Relaxed structures from a DFT study of a free-standing (011) film of 8 cation layers cut from polar orthorhombic (Pca21) Hf0.5Zr0.5O2; polar axis c, Hf and Zr in alternate planes, with 3 HF taken up on each face per 37 Å² cell

They can include metastable forms, forms that only their symmetry keeps from distorting, and reference structures, such as a clean host or a free molecule. Many lattices were held, and may come from another functional. Learned potentials proposed many of the starting structures, and made any amorphous part.

A film (6 F, 6 H, 8 Hf, 32 O and 8 Zr atoms), relaxed in r2SCAN+rVV10:
60
Lattice="5.2481 0 0 0.0182 7.1418 0 0 0 30.8" pbc="T T F"
H 4.514 5.424 6.977
F 5.072 3.829 7.099
H 3.288 6.426 7.242
O 4.275 6.353 7.215
F 1.723 6.801 7.419
H 3.413 1.737 7.74
O 3.984 1.666 8.515
Hf 0.275 0.063 8.773
O 1.356 1.836 8.8
Zr 0.137 3.421 9.032
F 3.417 4.434 9.089
O 0.815 5.269 9.295
O 4.005 6.94 10.273
Hf 2.776 1.68 10.425
O 1.348 0.134 10.62
Zr 2.438 5.427 10.683
O 4.487 2.774 10.777
O 1.732 3.387 10.91
O 3.82 5.098 12.184
Zr 5.041 7.06 12.284
O 3.227 1.06 12.383
O 1.201 5.423 12.396
Hf 0.15 3.566 12.501
O 0.665 1.585 12.903
O 4.067 3.338 14.023
Hf 2.793 5.211 14.133
Zr 2.457 1.724 14.22
O 1.462 3.603 14.153
O 4.488 6.498 14.205
O 1.852 6.9 14.662
O 3.758 1.536 15.814
O 1.146 1.794 15.965
Zr 5.062 3.413 16.013
O 3.299 4.672 16.023
Hf 0.12 7.12 15.996
O 0.686 5.161 16.405
O 4.014 6.9 17.554
Hf 2.718 1.624 17.719
O 1.349 0.023 17.77
Zr 2.415 5.308 17.816
O 4.429 2.864 17.87
O 1.753 3.332 18.167
O 3.795 5.103 19.346
Zr 5.047 6.984 19.45
O 3.245 1.044 19.611
O 1.162 5.354 19.581
Hf 0.067 3.523 19.703
O 0.659 1.541 20.021
O 3.839 3.262 21.08
O 1.339 3.548 21.341
Hf 2.728 5.033 21.251
Zr 2.386 1.8 21.391
O 4.481 6.299 21.375
F 1.843 6.883 21.591
H 4.562 6.814 22.188
F 3.639 1.258 22.884
H 0.026 1.752 23.136
O 1.003 1.683 23.215
F 2.892 4.992 23.166
H 1.191 0.96 23.823

A film (6 F, 6 H, 8 Hf, 32 O and 8 Zr atoms), relaxed in r2SCAN+rVV10:
60
Lattice="5.2481 0 0 0.0182 7.1418 0 0 0 30.8" pbc="T T F"
H 4.549 5.424 6.986
F 5.101 3.83 7.108
O 4.309 6.352 7.222
H 3.322 6.423 7.254
F 1.762 6.796 7.449
H 3.431 1.732 7.752
O 4.005 1.665 8.526
Hf 0.298 0.063 8.787
O 1.377 1.837 8.811
Zr 0.157 3.421 9.042
F 3.436 4.434 9.095
O 0.832 5.268 9.312
O 4.028 6.94 10.284
Hf 2.797 1.68 10.436
O 1.372 0.134 10.632
Zr 2.46 5.426 10.693
O 4.508 2.775 10.788
O 1.755 3.387 10.922
O 3.843 5.099 12.194
Zr 5.064 7.06 12.295
O 3.251 1.061 12.394
O 1.225 5.424 12.407
Hf 0.174 3.567 12.512
O 0.688 1.586 12.913
O 4.09 3.34 14.033
Hf 2.817 5.212 14.144
Zr 2.482 1.726 14.231
O 1.485 3.605 14.164
O 4.512 6.497 14.216
O 1.876 6.901 14.674
O 3.783 1.539 15.823
O 1.172 1.797 15.976
Zr 5.085 3.414 16.025
O 3.322 4.67 16.036
Hf 0.144 7.123 16.006
O 0.709 5.163 16.418
O 4.034 6.903 17.56
Hf 2.743 1.625 17.732
O 1.368 0.03 17.781
Zr 2.439 5.316 17.826
O 4.459 2.855 17.884
O 1.782 3.335 18.182
O 3.826 5.11 19.35
Zr 5.069 6.986 19.461
O 3.26 1.024 19.624
O 1.196 5.368 19.597
Hf 0.1 3.525 19.713
O 0.682 1.536 20.049
O 3.854 3.26 21.055
O 1.371 3.555 21.341
Hf 2.755 5.041 21.254
Zr 2.42 1.795 21.409
O 4.513 6.282 21.392
F 1.874 6.886 21.66
H 4.631 6.774 22.216
F 3.744 1.294 22.847
H 0.079 1.682 23.13
F 2.921 4.86 23.167
O 1.054 1.733 23.282
H 1.185 2.528 23.814

A film (6 F, 6 H, 8 Hf, 32 O and 8 Zr atoms), relaxed in r2SCAN+rVV10:
60
Lattice="5.2481 0 0 0.0182 7.1418 0 0 0 31.2" pbc="T T F"
H 1.178 5.806 7.023
F 0.147 3.753 7.449
O 1.488 6.664 7.358
H 2.469 6.592 7.452
F 4.116 6.608 7.746
H 3.425 1.806 8.119
O 3.959 1.79 8.923
Hf 0.169 0.047 9.128
O 1.343 1.732 9.126
Zr 0.181 3.42 9.384
F 3.509 4.504 9.452
O 0.872 5.309 9.585
O 3.99 6.964 10.634
Hf 2.759 1.681 10.787
O 1.33 0.131 11.014
Zr 2.429 5.444 11.03
O 4.474 2.781 11.154
O 1.703 3.403 11.178
O 3.805 5.113 12.541
O 1.188 5.404 12.744
Zr 5.047 7.069 12.653
O 3.231 1.071 12.75
Hf 0.126 3.568 12.858
O 0.67 1.6 13.261
O 4.061 3.35 14.383
O 1.457 3.609 14.514
Hf 2.784 5.217 14.488
Zr 2.452 1.733 14.58
O 4.485 6.501 14.568
O 1.84 6.907 15.008
O 3.754 1.544 16.174
O 1.141 1.799 16.326
Zr 5.06 3.422 16.374
O 3.297 4.683 16.381
Hf 0.115 7.126 16.357
O 0.685 5.168 16.764
O 4.012 6.908 17.917
O 1.349 0.029 18.129
Hf 2.715 1.631 18.08
O 4.424 2.876 18.23
Zr 2.413 5.314 18.174
O 1.748 3.339 18.525
O 3.791 5.112 19.707
Zr 5.045 6.991 19.812
O 1.158 5.361 19.941
O 3.243 1.054 19.971
Hf 0.063 3.531 20.063
O 0.657 1.55 20.378
O 3.836 3.271 21.441
Hf 2.724 5.041 21.61
Zr 2.383 1.809 21.749
O 1.336 3.556 21.701
O 4.477 6.306 21.735
F 1.838 6.892 21.943
H 4.556 6.822 22.548
F 3.636 1.263 23.24
H 0.022 1.759 23.492
F 2.884 5.006 23.525
O 0.998 1.688 23.571
H 1.185 0.963 24.177
